Relaxed structures from a DFT study of C on Si's site next to a vacancy of Si in Si (Fd-3m)

They can include metastable forms and reference structures, such as a clean host or a free molecule. Learned potentials proposed many of the starting structures, and made any amorphous part.

A periodic cell (CSi254, charge +1, net moment 1 μB), relaxed in r2SCAN:
255
Lattice="-10.8885 10.8885 10.8885 10.8885 -10.8885 10.8885 10.8885 10.8885 -10.8885" pbc="T T T"
Si 9.528 9.531 -9.523
Si 10.887 8.165 -8.164
Si 8.165 10.892 -8.163
Si 9.524 6.802 -6.802
Si 6.806 9.529 -6.801
Si 10.886 5.442 -5.441
Si 8.164 8.165 -5.441
Si 5.458 10.891 -5.43
Si 9.521 4.082 -4.081
Si 14.973 4.104 -4.062
Si 6.804 6.799 -4.081
Si 12.25 6.806 -4.079
Si 4.095 9.527 -4.074
Si 9.528 9.528 -4.079
Si 6.825 12.252 -4.062
Si 10.884 2.74 -2.709
Si 16.338 2.728 -2.721
Si 8.169 5.447 -2.716
Si 13.615 5.484 -2.686
Si 5.462 8.163 -2.709
Si 10.893 8.171 -2.721
Si 2.726 10.886 -2.721
Si 8.206 10.894 -2.685
Si 5.449 13.616 -2.722
Si 2.724 16.334 -2.723
Si 14.974 1.364 -1.364
Si 6.802 4.08 -1.371
Si 4.085 6.785 -1.381
Si 9.537 6.815 -1.351
Si 1.362 9.524 -1.362
Si 4.086 12.252 -1.364
Si 1.359 20.414 -1.358
Si 12.253 4.111 -1.337
Si 6.833 9.531 -1.337
Si 0.001 0.002 0.003
Si 16.333 0.005 -0.001
Si 2.722 2.721 -0.005
Si 8.165 2.728 -0.006
Si 13.61 2.727 0.001
Si 5.45 5.444 -0.006
Si 10.893 5.486 0.037
Si 2.724 8.152 -0.014
Si 8.209 8.172 0.038
Si 0.002 10.883 0.003
Si 5.449 10.889 0.001
Si 2.726 13.612 -0.001
Si 0.003 16.329 0.011
Si 1.36 6.796 1.349
Si 4.091 -1.365 1.363
Si 14.972 -1.361 1.361
Si 1.357 1.369 1.363
Si 6.808 1.364 1.358
Si 12.245 1.359 1.353
Si 17.696 1.364 1.359
Si 4.085 4.086 1.358
Si 9.535 4.092 1.365
Si 14.972 4.087 1.36
Si 6.814 6.813 1.365
Si 12.271 6.875 1.426
Si -1.363 9.526 1.362
Si 4.081 9.524 1.353
Si 9.6 9.548 1.428
Si 1.36 12.25 1.361
Si 6.81 12.25 1.361
Si -1.357 14.97 1.369
Si 4.086 14.975 1.359
Si 1.364 17.695 1.365
Si 16.33 -2.719 2.728
Si 2.722 0.001 2.72
Si 8.165 -0.003 2.718
Si 13.611 0.002 2.722
Si -0.015 2.736 2.72
Si 5.445 2.723 2.718
Si 10.89 2.719 2.72
Si 16.331 2.727 2.722
Si 2.719 5.443 2.718
Si 8.167 5.445 2.719
Si 13.608 5.445 2.725
Si -0.002 8.162 2.718
Si 5.441 8.168 2.72
Si 2.723 10.889 2.722
Si 8.168 10.885 2.725
Si 0.002 13.608 2.728
Si 5.449 13.61 2.722
Si 2.726 16.332 2.725
Si 10.901 8.175 2.853
Si 14.97 -4.085 4.085
Si 1.361 -1.361 4.085
Si 6.806 -1.365 4.082
Si 12.249 -1.362 4.083
Si -1.371 1.374 4.084
Si 4.083 1.362 4.084
Si 9.528 1.357 4.079
Si 14.979 1.359 4.087
Si 1.357 4.085 4.082
Si 6.806 4.084 4.089
Si 12.247 4.08 4.085
Si -1.366 6.806 4.083
Si 4.078 6.807 4.079
Si 9.519 6.796 4.132
Si 1.359 9.528 4.083
Si 6.802 9.526 4.085
Si -1.363 12.249 4.085
Si 4.081 12.258 4.087
Si 1.362 14.973 4.087
Si 2.726 -2.727 5.446
Si 8.164 -2.725 5.446
Si 13.615 -2.723 5.449
Si -0.005 0.005 5.446
Si 5.441 -0.006 5.441
Si 10.887 -0.002 5.446
Si -2.736 2.74 5.448
Si 2.716 2.72 5.441
Si 8.162 2.711 5.441
Si 13.612 2.719 5.443
Si -0.004 5.443 5.446
Si 5.433 5.441 5.441
Si -2.724 8.171 5.439
Si 2.719 8.165 5.445
Si 13.476 8.178 5.43
Si 10.894 10.765 5.44
Si -0.002 10.893 5.449
Si 5.441 10.891 5.443
Si -2.734 13.607 5.44
Si 10.87 5.407 5.463
Si 8.13 8.148 5.462
Si 2.724 13.625 5.458
Si -4.146 12.238 6.743
Si 6.804 -4.085 6.812
Si 12.25 -4.087 6.805
Si 4.082 -1.362 6.807
Si 9.524 -1.364 6.809
Si 1.359 1.36 6.807
Si 6.803 1.354 6.801
Si 12.253 1.357 6.804
Si -1.363 4.082 6.812
Si 4.075 4.082 6.801
Si 9.512 4.059 6.821
Si 14.967 4.092 6.798
Si -4.093 6.815 6.795
Si 1.357 6.802 6.808
Si 6.781 6.79 6.82
Si 12.2 6.797 6.813
Si -1.366 9.528 6.804
Si 4.078 9.531 6.804
Si 9.517 9.478 6.815
Si 6.813 12.246 6.798
Si 1.36 12.262 6.815
Si 13.615 -5.48 8.127
Si -5.483 8.172 8.123
Si -2.759 10.894 8.127
Si -5.452 13.603 8.147
Si 8.169 -5.45 8.164
Si 5.44 -2.718 8.177
Si 10.886 -2.725 8.168
Si 2.726 0.004 8.168
Si 8.161 0 8.172
Si 0.004 2.718 8.178
Si 5.451 2.729 8.151
Si 10.891 2.711 8.17
Si -2.729 5.447 8.163
Si 2.722 5.439 8.172
Si 8.161 5.439 8.171
Si 10.87 8.148 8.203
Si -0.004 8.165 8.168
Si 5.433 8.17 8.17
Si 2.719 10.892 8.168
Si 8.166 10.892 8.167
Si 6.802 -6.795 9.531
Si 12.253 -6.828 9.501
Si 9.521 -4.085 9.529
Si 1.364 -1.358 9.53
Si 6.795 -1.358 9.538
Si 4.096 1.375 9.513
Si 9.532 1.354 9.529
Si -4.073 4.08 9.531
Si 1.363 4.073 9.537
Si 6.803 4.082 9.529
Si 12.244 4.084 9.527
Si -6.81 6.813 9.518
Si -1.363 6.799 9.528
Si 4.075 6.81 9.529
Si -4.108 9.531 9.499
Si 1.357 9.529 9.526
Si 6.805 9.522 9.527
Si -6.805 12.25 9.523
Si -1.383 12.251 9.507
Si 4.072 -4.021 9.589
Si -1.299 1.35 9.59
Si 9.512 6.79 9.552
Si 8.165 -8.16 10.883
Si 10.884 -5.457 10.871
Si 5.436 -5.425 10.896
Si 8.155 -2.718 10.893
Si 5.441 0.028 10.891
Si -2.703 2.715 10.896
Si 2.75 2.72 10.891
Si 8.181 2.729 10.881
Si -5.439 5.444 10.883
Si 0.003 5.434 10.892
Si 5.451 5.46 10.881
Si -8.165 8.168 10.892
Si -2.736 8.163 10.87
Si 2.716 8.169 10.891
Si 8.162 8.17 10.9
Si -5.446 10.889 10.884
Si -0.015 10.891 10.874
Si 2.728 -2.606 10.975
Si 0.116 0.006 10.975
Si 9.506 -6.785 12.248
Si 6.819 1.375 12.236
Si 4.096 4.098 12.236
Si -4.063 6.785 12.248
Si -1.371 9.527 12.237
Si 6.743 -4.021 12.261
Si -1.3 4.022 12.261
Si 1.359 6.804 12.251
Si 6.803 6.81 12.257
Si 3.95 -1.083 12.382
Si 1.638 1.229 12.382
C 3.041 0.319 13.292
Si 8.129 -5.404 13.606
Si 5.357 -2.606 13.605
Si 8.165 0.004 13.606
Si 0.116 2.636 13.605
Si 5.441 2.72 13.583
Si -2.683 5.408 13.605
Si 2.726 5.443 13.606
Si 8.161 5.439 13.61
Si -5.431 8.152 13.608
Si -0.005 8.165 13.606
Si 3.951 1.229 14.694
Si 6.781 -6.778 14.968
Si 4.017 -4.012 14.951
Si 6.802 -1.358 14.968
Si -1.291 1.297 14.95
Si -4.056 4.06 14.968
Si 1.364 4.082 14.969
Si 6.795 4.073 14.969
Si -6.794 6.796 14.973
Si -1.361 6.802 14.971
Si 5.357 0.006 16.217
Si 2.728 2.636 16.217
Si 5.406 -5.402 16.327
Si -2.681 2.686 16.328
Si -5.427 5.432 16.337
Si 0.005 5.443 16.328
Si 5.44 5.434 16.329
Si 4.015 -1.341 17.621
Si 1.383 1.298 17.625
Si 4.072 4.022 17.632
Si -1.352 4.074 17.684
Si 0.004 2.686 19.014
Si 2.719 -0.003 19.053
Si -1.354 1.357 20.408

A periodic cell (CSi254), relaxed in r2SCAN:
255
Lattice="-10.8885 10.8885 10.8885 10.8885 -10.8885 10.8885 10.8885 10.8885 -10.8885" pbc="T T T"
Si 9.532 9.524 -9.523
Si 10.882 8.155 -8.158
Si 8.174 10.884 -8.156
Si 14.965 6.805 -6.801
Si 6.83 9.523 -6.777
Si 12.248 9.524 -6.796
Si 10.889 5.449 -5.425
Si 16.329 5.443 -5.444
Si 8.206 8.168 -5.4
Si 5.464 10.887 -5.424
Si 14.973 4.089 -4.069
Si 6.815 6.802 -4.077
Si 12.262 6.813 -4.052
Si 4.089 9.528 -4.076
Si 6.835 12.247 -4.056
Si 9.595 9.523 -4.012
Si 10.882 2.726 -2.723
Si 8.183 5.451 -2.715
Si 13.621 5.457 -2.692
Si 5.452 8.166 -2.718
Si 2.723 10.887 -2.715
Si 8.217 10.892 -2.674
Si 5.448 13.622 -2.731
Si 10.997 8.185 -2.607
Si 17.714 4.037 -1.382
Si 1.364 4.085 -1.355
Si 6.81 4.079 -1.373
Si 12.252 4.086 -1.353
Si 4.086 6.804 -1.361
Si 1.358 9.529 -1.353
Si 6.817 9.529 -1.355
Si 4.084 12.259 -1.366
Si 9.555 6.813 -1.345
Si 5.447 0.005 -0.004
Si 2.726 2.721 0.001
Si 8.175 2.733 -0.005
Si 13.607 2.712 0.001
Si 19.064 2.701 0.003
Si 0 5.443 0.004
Si 5.449 5.44 -0.004
Si 16.361 5.379 -0.029
Si 10.927 5.472 0.017
Si 2.72 8.164 0.003
Si 8.179 8.17 0.006
Si 5.448 10.894 -0.003
Si 2.718 13.624 -0.012
Si 4.085 -1.356 1.361
Si 1.359 1.364 1.364
Si 6.81 1.371 1.359
Si 12.239 1.352 1.353
Si 17.696 1.35 1.367
Si 4.085 4.085 1.363
Si 9.548 4.1 1.362
Si 14.971 4.069 1.362
Si 1.357 6.805 1.368
Si 6.814 6.806 1.357
Si 12.318 6.835 1.39
Si 4.083 9.532 1.359
Si 9.544 9.527 1.367
Si 1.355 12.259 1.358
Si 6.811 12.251 1.36
Si 4.081 14.973 1.359
Si 1.362 17.696 1.362
Si 5.441 -2.725 2.724
Si 10.886 -2.717 2.717
Si 16.345 -2.718 2.734
Si 2.722 0.003 2.728
Si 8.159 -0.002 2.721
Si 13.613 -0.002 2.72
Si -0.007 2.726 2.727
Si 5.456 2.736 2.726
Si 10.879 2.71 2.722
Si 16.332 2.712 2.725
Si 2.72 5.441 2.728
Si 13.591 5.402 2.742
Si 8.205 5.481 2.723
Si -0.013 8.169 2.719
Si 5.446 8.166 2.716
Si 10.986 8.265 2.724
Si 2.716 10.892 2.722
Si 8.176 10.893 2.722
Si -0.017 13.608 2.724
Si 5.443 13.61 2.718
Si 2.716 16.33 2.724
Si 9.522 -4.074 4.081
Si 14.975 -4.079 4.086
Si 6.797 -1.359 4.086
Si 12.252 -1.361 4.081
Si -1.357 1.359 4.096
Si 4.086 1.37 4.089
Si 9.518 1.356 4.085
Si 14.979 1.352 4.094
Si 1.354 4.083 4.092
Si 6.827 4.108 4.081
Si 12.236 4.054 4.096
Si 17.686 4.086 4.08
Si -1.392 6.813 4.07
Si 4.082 6.808 4.082
Si 9.593 6.865 4.071
Si 1.352 9.524 4.084
Si 6.811 9.527 4.075
Si -1.393 12.235 4.069
Si 4.08 12.253 4.085
Si 1.351 14.971 4.09
Si 6.799 14.974 4.08
Si -1.373 17.677 4.095
Si -2.837 8.185 5.335
Si 8.163 -2.717 5.444
Si 13.615 -2.717 5.446
Si 10.891 0.001 5.442
Si 8.166 2.73 5.447
Si -0.019 5.449 5.443
Si 5.447 5.451 5.444
Si 10.896 5.456 5.437
Si 8.181 8.173 5.434
Si -0.021 10.888 5.433
Si 5.442 10.88 5.435
Si -2.745 13.603 5.432
Si 8.154 13.617 5.449
Si -5.442 16.33 5.443
Si 10.879 -5.424 5.453
Si 2.725 -2.719 5.457
Si 0.011 0 5.465
Si 5.441 0.004 5.452
Si -2.721 2.726 5.45
Si 2.72 2.719 5.461
Si 13.611 2.71 5.453
Si 2.713 8.155 5.45
Si 2.717 13.615 5.451
Si 12.262 6.865 6.74
Si -1.432 9.523 6.738
Si -4.154 12.229 6.723
Si 9.528 -6.805 6.804
Si 6.809 -4.09 6.801
Si 12.251 -4.074 6.81
Si 4.09 -1.362 6.822
Si 9.531 -1.359 6.802
Si 1.374 1.346 6.837
Si 6.8 1.369 6.814
Si 12.247 1.356 6.815
Si -1.356 4.077 6.817
Si 4.083 4.089 6.81
Si 9.531 4.095 6.802
Si 14.971 4.1 6.784
Si -4.1 6.813 6.777
Si 1.349 6.788 6.817
Si 6.814 6.812 6.797
Si 4.078 9.524 6.801
Si 9.544 9.532 6.788
Si 1.348 12.248 6.801
Si 6.802 12.237 6.797
Si -1.373 14.965 6.8
Si -2.73 5.451 8.15
Si 13.609 5.481 8.127
Si -0.045 8.168 8.126
Si -2.77 10.892 8.116
Si -5.447 13.604 8.145
Si 10.883 -8.159 8.178
Si 8.168 -5.452 8.165
Si 13.609 -5.447 8.163
Si 5.456 -2.735 8.167
Si 10.888 -2.717 8.169
Si 2.746 -0.011 8.213
Si 8.171 0.007 8.161
Si 0.012 2.714 8.189
Si 5.441 2.733 8.18
Si 10.885 2.73 8.167
Si 2.713 5.418 8.197
Si 8.169 5.453 8.164
Si -5.45 8.17 8.153
Si 5.445 8.166 8.16
Si 10.898 8.173 8.151
Si 2.711 10.883 8.159
Si 8.176 10.888 8.156
Si 5.441 13.589 8.157
Si 9.531 -4.09 9.523
Si 6.817 -1.372 9.516
Si 9.519 1.369 9.533
Si -4.072 4.079 9.523
Si 6.805 4.098 9.528
Si 12.251 4.108 9.505
Si -6.802 6.806 9.519
Si -1.367 6.802 9.517
Si 4.08 6.807 9.524
Si 9.536 6.812 9.519
Si -9.519 9.527 9.522
Si -4.09 9.529 9.515
Si 1.333 9.523 9.502
Si 6.812 9.524 9.521
Si -1.388 12.247 9.498
Si 4.076 12.239 9.525
Si 9.535 12.237 9.53
Si -6.805 12.251 9.521
Si 4.128 -4.087 9.571
Si -1.279 1.341 9.598
Si 4.092 1.362 9.559
Si 1.373 4.03 9.588
Si 1.553 -1.379 9.725
Si 8.165 -2.735 10.877
Si 5.482 0.001 10.85
Si 10.88 0.004 10.891
Si -2.702 2.715 10.891
Si 8.152 2.733 10.891
Si -5.441 5.44 10.883
Si 0.001 5.442 10.886
Si 5.442 5.454 10.89
Si 10.888 5.451 10.885
Si -8.161 8.166 10.886
Si -2.726 8.166 10.88
Si 2.71 8.17 10.876
Si 8.172 8.166 10.887
Si -10.879 10.88 10.891
Si -0.021 10.887 10.868
Si 5.448 10.884 10.884
Si 0.117 -0.007 11.013
Si 2.724 2.649 10.995
Si 3.039 -2.722 11.163
Si 9.513 -6.8 12.248
Si 6.761 -4.087 12.204
Si 9.511 -1.362 12.243
Si 6.773 1.362 12.24
Si 9.522 4.089 12.25
Si -4.083 6.804 12.246
Si 1.358 6.809 12.246
Si -1.369 9.528 12.244
Si 4.085 9.524 12.247
Si -1.35 4.079 12.251
Si 4.082 4.093 12.25
Si 6.808 6.807 12.253
Si 1.501 1.24 12.525
Si 5.17 -2.722 13.294
Si 8.136 -5.431 13.6
Si 8.119 -0.011 13.587
Si 5.337 2.649 13.608
Si 0.009 2.729 13.635
Si -2.719 5.442 13.612
Si 8.135 5.418 13.62
Si 2.719 5.453 13.613
C 2.403 0.328 13.929
Si 6.607 -1.379 14.779
Si 1.503 -1.089 14.829
Si 3.807 1.24 14.831
Si 4.054 -4.054 14.903
Si -1.369 1.378 14.98
Si 6.744 4.03 14.959
Si 1.348 4.109 14.984
Si 2.72 -2.623 16.235
Si 5.32 -0.007 16.215
Si 5.427 -5.416 16.294
Si 0.012 0.027 16.321
Si 2.697 2.729 16.324
Si 4.077 -1.362 17.676
Si 1.353 1.378 17.701
Si 4.082 4.08 17.682
Si 2.722 0.004 19.045

A periodic cell (CSi254, charge -1, net moment 1 μB), relaxed in r2SCAN:
255
Lattice="-10.8885 10.8885 10.8885 10.8885 -10.8885 10.8885 10.8885 10.8885 -10.8885" pbc="T T T"
Si 9.533 9.524 -9.524
Si 10.882 8.155 -8.157
Si 8.174 10.883 -8.156
Si 14.965 6.805 -6.801
Si 6.831 9.522 -6.776
Si 12.248 9.524 -6.795
Si 10.889 5.449 -5.424
Si 8.209 8.169 -5.396
Si 5.465 10.887 -5.423
Si 14.972 4.09 -4.067
Si 6.814 6.8 -4.078
Si 12.261 6.814 -4.05
Si 4.089 9.526 -4.076
Si 6.836 12.246 -4.055
Si 9.599 9.523 -4.006
Si 10.882 2.726 -2.724
Si 2.723 5.447 -2.721
Si 8.184 5.452 -2.714
Si 13.623 5.46 -2.689
Si 5.454 8.166 -2.716
Si 2.723 10.886 -2.715
Si 8.22 10.895 -2.67
Si 5.448 13.624 -2.732
Si 11.006 8.187 -2.599
Si 17.716 4.033 -1.384
Si 1.362 4.085 -1.358
Si 6.808 4.078 -1.375
Si 12.252 4.086 -1.353
Si 4.085 6.808 -1.357
Si 1.358 9.529 -1.353
Si 6.82 9.528 -1.353
Si 4.086 12.259 -1.366
Si 9.557 6.814 -1.343
Si 5.446 0.007 -0.007
Si 2.726 2.72 -0.002
Si 8.176 2.736 -0.004
Si 13.608 2.711 0
Si 19.067 2.698 0.002
Si 0 5.442 0.003
Si 5.451 5.441 -0.004
Si 16.365 5.374 -0.032
Si 10.932 5.476 0.018
Si 2.722 8.168 0.007
Si 8.186 8.174 0.011
Si 5.451 10.896 -0.002
Si 2.718 13.625 -0.013
Si 4.082 -1.353 1.359
Si 17.696 1.35 1.367
Si 1.358 1.366 1.362
Si 6.81 1.371 1.358
Si 12.238 1.351 1.353
Si 4.085 4.084 1.361
Si 9.55 4.103 1.362
Si 14.971 4.069 1.362
Si 1.356 6.805 1.368
Si 6.816 6.807 1.356
Si 12.321 6.84 1.392
Si 4.084 9.536 1.362
Si 9.559 9.527 1.369
Si 6.818 12.249 1.362
Si 1.354 12.259 1.358
Si 4.083 14.973 1.359
Si 1.362 17.697 1.361
Si 5.436 -2.721 2.722
Si 16.344 -2.721 2.736
Si 2.719 0.005 2.728
Si 8.159 -0.002 2.721
Si 13.611 -0.003 2.721
Si -0.008 2.727 2.726
Si 5.456 2.736 2.726
Si 10.88 2.711 2.721
Si 16.332 2.711 2.725
Si 2.72 5.441 2.727
Si 13.591 5.403 2.742
Si 8.208 5.486 2.727
Si -0.015 8.169 2.719
Si 5.449 8.168 2.717
Si 11.005 8.274 2.736
Si 2.716 10.894 2.724
Si 8.188 10.895 2.724
Si -0.019 13.607 2.724
Si 5.446 13.609 2.718
Si 2.716 16.329 2.724
Si 9.523 -4.076 4.083
Si 14.973 -4.085 4.084
Si 6.797 -1.359 4.086
Si 12.251 -1.363 4.081
Si -1.356 1.358 4.097
Si 4.086 1.371 4.089
Si 9.518 1.356 4.084
Si 14.979 1.351 4.094
Si 1.354 4.082 4.093
Si 6.828 4.109 4.08
Si 12.236 4.056 4.096
Si 17.686 4.086 4.081
Si -1.394 6.814 4.071
Si 4.083 6.808 4.082
Si 9.599 6.873 4.068
Si 1.351 9.524 4.084
Si 6.817 9.529 4.072
Si -1.398 12.233 4.068
Si 4.082 12.254 4.086
Si 1.351 14.97 4.09
Si 6.802 14.973 4.082
Si -1.374 17.676 4.095
Si -2.846 8.187 5.326
Si 10.884 -5.43 5.448
Si 8.164 -2.718 5.443
Si 13.615 -2.721 5.446
Si 10.891 0 5.441
Si 8.167 2.73 5.447
Si -0.02 5.449 5.443
Si 5.447 5.45 5.446
Si 10.895 5.46 5.437
Si 8.185 8.176 5.437
Si -0.024 10.888 5.431
Si 5.445 10.879 5.434
Si -2.75 13.603 5.432
Si 8.161 13.612 5.444
Si -5.445 16.327 5.446
Si 5.441 16.33 5.444
Si 2.725 -2.72 5.459
Si 0.013 0 5.468
Si 5.441 0.004 5.453
Si -2.721 2.726 5.451
Si 2.72 2.718 5.463
Si 13.611 2.711 5.453
Si 2.713 8.155 5.45
Si 2.717 13.616 5.452
Si 12.264 6.873 6.734
Si -1.438 9.523 6.734
Si -4.163 12.226 6.716
Si 6.81 -4.091 6.801
Si 12.25 -4.076 6.81
Si 4.09 -1.363 6.824
Si 9.531 -1.358 6.802
Si 1.376 1.345 6.842
Si 6.8 1.371 6.813
Si 12.248 1.356 6.814
Si -1.355 4.076 6.819
Si 4.082 4.089 6.813
Si 9.532 4.097 6.801
Si 14.97 4.103 6.783
Si -4.101 6.814 6.775
Si 1.348 6.788 6.818
Si 6.815 6.814 6.795
Si 4.08 9.524 6.8
Si 9.54 9.543 6.792
Si 1.346 12.247 6.8
Si 6.805 12.238 6.795
Si -1.375 14.964 6.799
Si -2.731 5.452 8.148
Si 13.606 5.486 8.124
Si -5.455 8.174 8.147
Si -0.049 8.169 8.124
Si 10.895 8.176 8.148
Si -2.775 10.895 8.112
Si -5.45 13.606 8.141
Si 10.889 -8.165 8.171
Si 8.169 -5.454 8.163
Si 5.458 -2.737 8.168
Si 10.889 -2.718 8.168
Si 2.749 -0.012 8.219
Si 8.172 0.007 8.16
Si 0.012 2.715 8.194
Si 5.441 2.731 8.182
Si 10.885 2.73 8.166
Si 2.709 5.415 8.202
Si 8.168 5.453 8.164
Si 5.445 8.165 8.162
Si 2.711 10.883 8.158
Si 8.171 10.885 8.162
Si 5.442 13.587 8.154
Si 9.531 -4.091 9.523
Si 6.818 -1.371 9.515
Si 9.519 1.371 9.532
Si -4.07 4.078 9.524
Si 6.804 4.099 9.528
Si 12.252 4.109 9.504
Si -6.801 6.807 9.516
Si -1.366 6.8 9.518
Si 4.08 6.805 9.526
Si 9.537 6.814 9.517
Si -9.517 9.529 9.516
Si -4.091 9.528 9.512
Si 1.332 9.522 9.501
Si 6.807 9.525 9.525
Si -6.806 12.249 9.514
Si -1.39 12.246 9.496
Si 4.076 12.238 9.525
Si 4.131 -4.087 9.576
Si -1.272 1.337 9.607
Si 4.094 1.363 9.564
Si 1.376 4.024 9.597
Si 1.563 -1.38 9.739
Si 8.165 -2.737 10.875
Si 5.48 -0.008 10.853
Si 10.879 0.004 10.891
Si -2.697 2.718 10.894
Si 8.15 2.731 10.892
Si -5.441 5.441 10.882
Si -0.002 5.438 10.889
Si 5.437 5.448 10.895
Si 10.887 5.45 10.885
Si -8.162 8.168 10.883
Si -2.728 8.166 10.878
Si 2.708 8.167 10.877
Si 8.171 8.165 10.888
Si -10.878 10.879 10.887
Si -0.021 10.887 10.868
Si 5.444 10.882 10.888
Si 0.136 0.003 11.024
Si 2.714 2.629 11.005
Si 3.064 -2.72 11.182
Si 9.511 -6.798 12.248
Si 6.756 -4.087 12.202
Si 9.508 -1.363 12.242
Si 6.768 1.363 12.238
Si -4.088 6.808 12.247
Si 1.36 6.803 12.248
Si -1.369 9.526 12.244
Si 4.083 9.522 12.25
Si -1.353 4.083 12.261
Si 4.081 4.079 12.251
Si 9.519 4.089 12.25
Si 6.807 6.805 12.253
Si 1.522 1.218 12.563
Si 5.15 -2.72 13.269
Si 8.133 -5.429 13.598
Si 8.113 -0.012 13.583
Si 5.328 2.629 13.618
Si 0.02 2.719 13.613
Si -2.724 5.447 13.61
Si 2.717 5.441 13.615
Si 8.131 5.415 13.623
Si -0.002 8.168 13.606
C 2.44 0.289 13.892
Si 6.594 -1.38 14.769
Si 1.523 -1.052 14.81
Si 3.769 1.218 14.81
Si 4.052 -4.048 14.9
Si -1.353 1.38 14.981
Si 6.736 4.024 14.956
Si 1.346 4.095 14.986
Si 2.708 -2.614 16.216
Si 5.309 0.003 16.196
Si 5.426 -5.412 16.289
Si 0.022 0.004 16.311
Si 2.72 2.719 16.312
Si 4.075 -1.362 17.662
Si 1.351 1.38 17.685
Si -1.359 4.083 17.692
Si 4.071 4.083 17.686
Si 2.72 0.006 19.033
Si -1.351 1.349 20.416
